Relaxed surfaces of V2AlC (P63/mmc)

Miller indices refer to the conventional cell with roughly a = 2.9 Å, c = 13.1 Å. A slab's termination, or an adsorbate's site, needn't be the most stable one. Unless it was free, the lattice is the bulk crystal's, which may come from another functional.

A (10-10) slab with N added as an adsorbate (Al12C12NV24), relaxed in RPBE with the first 26 atoms held:
49
Lattice="5.8472 0 0 0 13.2245 0 0 0 22.9997" pbc="T T F"
Al 1.462 3.306 6.171
Al 4.385 3.306 6.171
V 0 1.167 7.081
V 2.924 1.167 7.081
V 0 5.445 7.081
V 2.924 5.445 7.081
C 1.462 6.695 7.597
C 4.385 6.695 7.597
C 1.462 13.142 7.597
C 4.385 13.142 7.597
V 0 7.675 8.568
V 2.924 7.675 8.568
V 0 12.162 8.568
V 2.924 12.162 8.568
Al 0 3.306 8.698
Al 2.924 3.306 8.698
Al 1.462 9.918 9.31
Al 4.385 9.918 9.31
V 1.462 1.117 9.406
V 4.385 1.117 9.406
V 1.462 5.495 9.406
V 4.385 5.495 9.406
C 0 0 10.25
C 2.924 0 10.25
C 0 6.612 10.25
C 2.924 6.612 10.25
V 1.462 7.726 11.097
V 4.385 7.723 11.103
V 1.462 12.108 11.092
V 4.385 12.094 11.11
Al 1.462 3.312 11.18
Al 4.385 3.299 11.169
Al 0.023 9.896 11.827
Al 2.901 9.896 11.827
V 2.925 1.072 11.921
V 5.845 1.072 11.921
V 2.953 5.539 11.919
V 5.819 5.539 11.919
C 1.462 6.481 12.786
C 1.462 0.105 12.896
C 4.385 0.102 12.907
C 4.386 6.528 12.918
V 0.003 12.084 13.412
V 2.921 12.084 13.412
V 0.097 7.741 13.541
V 2.827 7.742 13.541
Al 4.386 9.961 14.239
Al 1.462 10.108 14.48
N 1.462 8.269 14.772

A (10-10) slab with N added as an adsorbate (Al12C12NV24), relaxed in RPBE with the first 26 atoms held:
49
Lattice="5.8472 0 0 0 13.2245 0 0 0 22.9997" pbc="T T F"
Al 1.462 3.306 6.171
Al 4.385 3.306 6.171
V 0 1.167 7.081
V 2.924 1.167 7.081
V 0 5.445 7.081
V 2.924 5.445 7.081
C 1.462 6.695 7.597
C 4.385 6.695 7.597
C 1.462 13.142 7.597
C 4.385 13.142 7.597
V 0 7.675 8.568
V 2.924 7.675 8.568
V 0 12.162 8.568
V 2.924 12.162 8.568
Al 0 3.306 8.698
Al 2.924 3.306 8.698
Al 1.462 9.918 9.31
Al 4.385 9.918 9.31
V 1.462 1.117 9.406
V 4.385 1.117 9.406
V 1.462 5.495 9.406
V 4.385 5.495 9.406
C 0 0 10.25
C 2.924 0 10.25
C 0 6.612 10.25
C 2.924 6.612 10.25
V 1.447 7.706 11.109
V 4.4 7.706 11.109
V 1.447 12.131 11.109
V 4.4 12.131 11.109
Al 1.58 3.306 11.161
Al 4.267 3.306 11.161
Al 0 9.918 11.795
Al 2.924 9.918 11.805
V 2.924 1.05 11.908
V 2.924 5.562 11.908
V 0 1.254 11.96
V 0 5.358 11.96
N 0 3.306 12.246
C 1.454 0.126 12.895
C 4.393 0.126 12.895
C 1.454 6.487 12.895
C 4.393 6.487 12.895
V 0 7.741 13.382
V 2.924 7.747 13.433
V 0 12.096 13.382
V 2.924 12.09 13.433
Al 1.455 9.918 14.291
Al 4.392 9.918 14.291

A (10-10) slab with O added as an adsorbate (Al12C12OV24), relaxed in RPBE with the first 26 atoms held:
49
Lattice="5.8472 0 0 0 13.2245 0 0 0 22.9997" pbc="T T F"
Al 1.462 3.306 6.171
Al 4.385 3.306 6.171
V 0 1.167 7.081
V 2.924 1.167 7.081
V 0 5.445 7.081
V 2.924 5.445 7.081
C 1.462 6.695 7.597
C 4.385 6.695 7.597
C 1.462 13.142 7.597
C 4.385 13.142 7.597
V 0 7.675 8.568
V 2.924 7.675 8.568
V 0 12.162 8.568
V 2.924 12.162 8.568
Al 0 3.306 8.698
Al 2.924 3.306 8.698
Al 1.462 9.918 9.31
Al 4.385 9.918 9.31
V 1.462 1.117 9.406
V 4.385 1.117 9.406
V 1.462 5.495 9.406
V 4.385 5.495 9.406
C 0 0 10.25
C 2.924 0 10.25
C 0 6.612 10.25
C 2.924 6.612 10.25
V 1.462 7.725 11.105
V 4.385 7.729 11.106
V 1.462 12.109 11.088
V 4.385 12.097 11.106
Al 1.462 3.309 11.179
Al 4.385 3.298 11.174
Al 0.021 9.905 11.817
Al 2.902 9.905 11.818
V 0.001 1.071 11.923
V 2.923 1.071 11.923
V 2.949 5.536 11.917
V 5.822 5.536 11.916
C 1.462 6.464 12.823
C 1.462 0.097 12.898
C 4.385 0.101 12.907
C 4.385 6.532 12.908
V 2.926 12.079 13.411
V 5.844 12.078 13.411
V 0.064 7.739 13.48
V 2.859 7.739 13.48
Al 4.385 9.961 14.247
Al 1.462 10.11 14.442
O 1.461 8.347 14.8

A (10-10) slab with O added as an adsorbate (Al12C12OV24), relaxed in RPBE with the first 26 atoms held:
49
Lattice="5.8472 0 0 0 13.2245 0 0 0 22.9997" pbc="T T F"
Al 1.462 3.306 6.171
Al 4.385 3.306 6.171
V 0 1.167 7.081
V 2.924 1.167 7.081
V 0 5.445 7.081
V 2.924 5.445 7.081
C 1.462 6.695 7.597
C 4.385 6.695 7.597
C 1.462 13.142 7.597
C 4.385 13.142 7.597
V 0 7.675 8.568
V 2.924 7.675 8.568
V 0 12.162 8.568
V 2.924 12.162 8.568
Al 0 3.306 8.698
Al 2.924 3.306 8.698
Al 1.462 9.918 9.31
Al 4.385 9.918 9.31
V 1.462 1.117 9.406
V 4.385 1.117 9.406
V 1.462 5.495 9.406
V 4.385 5.495 9.406
C 0 0 10.25
C 2.924 0 10.25
C 0 6.612 10.25
C 2.924 6.612 10.25
V 1.456 7.72 11.1
V 4.392 7.72 11.1
V 1.456 12.116 11.1
V 4.392 12.116 11.1
Al 1.546 3.306 11.192
Al 4.302 3.306 11.192
Al 0 9.918 11.798
Al 2.924 9.918 11.803
V 2.924 1.041 11.915
V 0 1.109 11.946
V 0 5.503 11.946
V 2.924 5.571 11.915
O 0 3.307 12.251
C 1.457 0.096 12.905
C 4.39 0.096 12.905
C 1.457 6.516 12.905
C 4.39 6.516 12.905
V 0 7.769 13.409
V 2.924 7.77 13.423
V 0 12.067 13.409
V 2.924 12.067 13.423
Al 1.461 9.918 14.318
Al 4.387 9.918 14.319
